Relaxed structures: P-3m1 Ge2Sb2Te5(0001) on P63/mmc MoTe2(0001)

3 cells of Ge2Sb2Te5(0001) on 4 of MoTe2(0001), with [01-10] along [11-20]; the film is strained by −3.5% and −3.5% in the plane and +3.6% along its normal. The learned potential PET-MAD placed the film on the substrate, for up to three pairs of terminations. DFT then relaxed up to 6 Å on each side of the interface, with the rest of the substrate held and the rest of the film rigid, and the same atoms of each slab alone.

The strained slab of P-3m1 Ge2Sb2Te5(0001) alone (12 Ge, 12 Sb and 30 Te atoms), relaxed in r2SCAN+rVV10:
54
Lattice="7.0916 0 0 -3.5458 6.1415 0 0 0 46.08" pbc="T T F"
Te 4.031 0.933 6.727
Te 0.484 2.98 6.725
Te 4.031 5.027 6.725
Sb 1.666 0.931 8.487
Sb 5.213 2.979 8.487
Sb 1.667 5.025 8.487
Te 6.393 0.931 10.574
Te 2.849 2.978 10.574
Te -0.698 5.027 10.574
Ge 4.029 0.93 12.288
Ge 0.483 2.977 12.288
Ge 4.029 5.024 12.288
Te 1.664 0.93 14.065
Te 5.21 2.978 14.065
Te 1.664 5.025 14.065
Ge 6.39 0.93 15.841
Ge 2.844 2.977 15.841
Ge -0.702 5.024 15.841
Te 4.026 0.93 17.558
Te 0.48 2.977 17.558
Te 4.026 5.024 17.558
Sb 1.662 0.93 19.659
Sb 5.208 2.977 19.659
Sb 1.662 5.024 19.659
Te 6.389 0.928 21.427
Te 2.844 2.976 21.427
Te -0.702 5.023 21.427
Te 4.032 0.931 24.652
Te 0.486 2.978 24.652
Te 4.032 5.026 24.652
Sb 1.668 0.934 26.422
Sb 5.214 2.981 26.422
Sb 1.668 5.028 26.422
Te 6.394 0.93 28.527
Te 2.848 2.978 28.527
Te -0.698 5.025 28.527
Ge 4.029 0.93 30.242
Ge 0.483 2.977 30.242
Ge 4.029 5.024 30.242
Te 1.664 0.93 32.02
Te 5.21 2.978 32.02
Te 1.664 5.025 32.02
Ge 6.39 0.93 33.795
Ge 2.844 2.977 33.795
Ge -0.702 5.024 33.795
Te 4.027 0.931 35.507
Te 0.481 2.979 35.507
Te 4.027 5.026 35.507
Sb 1.668 0.934 37.6
Sb 5.213 2.981 37.6
Sb 1.668 5.028 37.6
Te 6.393 0.93 39.373
Te 2.847 2.977 39.373
Te -0.699 5.025 39.373
